Relaxed crystal structures

YSbAs (P-1), relaxed in r2SCAN:
{"group": "P-1", "cell": {"a": 4.129, "b": 4.131, "c": 9.06, "alpha": 83.15, "beta": 94.42, "gamma": 88.37}, "sites": [["Y", "2i", 0.3113, 0.7128, 0.2585], ["Sb", "2i", 0.837, 0.1783, 0.3746], ["As", "2i", 0.1959, 0.2538, -0.0053]]}

YAuSb (P63/mmc), relaxed in r2SCAN:
{"group": "P6_3/mmc", "cell": {"a": 4.515, "c": 17.55}, "sites": [["Y", "2a", 0, 0, 0], ["Y", "2d", "1/3", "2/3", 0.75], ["Au", "4e", 0, 0, 0.1702], ["Sb", "4f", "1/3", "2/3", 0.1076]]}
